Relaxed point defects in ZrC (Fm-3m)

Each is one defect in a periodic cell, named by the atoms that it adds and removes. Nearby atoms may have rearranged, and its site needn't be the most stable one. Unless it was free, the lattice is the bulk crystal's, which may come from another functional.

One interstitial H atom (C8HZr8), relaxed in r2SCAN with the lattice free:
17
Lattice="4.7159 -0.0302 -4.7159 -4.7159 -4.7159 -0.0302 -0.0302 4.7159 -4.7159" pbc="T T T"
C -0.01 -0.014 -7.112
C 2.352 2.34 -7.098
Zr 2.329 4.696 -7.075
H 0.616 2.982 -5.362
Zr -0.007 -4.682 -4.739
Zr -2.302 -2.387 -4.739
C 0.001 -2.379 -4.747
C -2.364 0.002 -4.75
Zr 0.004 -0.019 -4.75
C 2.366 -0.014 -4.736
C -0.04 2.326 -4.706
C -2.35 -2.36 -2.396
Zr -0.007 -2.387 -2.444
Zr -4.711 -2.345 -2.391
Zr -2.353 0.013 -2.392
C 0.004 0.002 -2.382
Zr -2.355 -2.345 -0.034
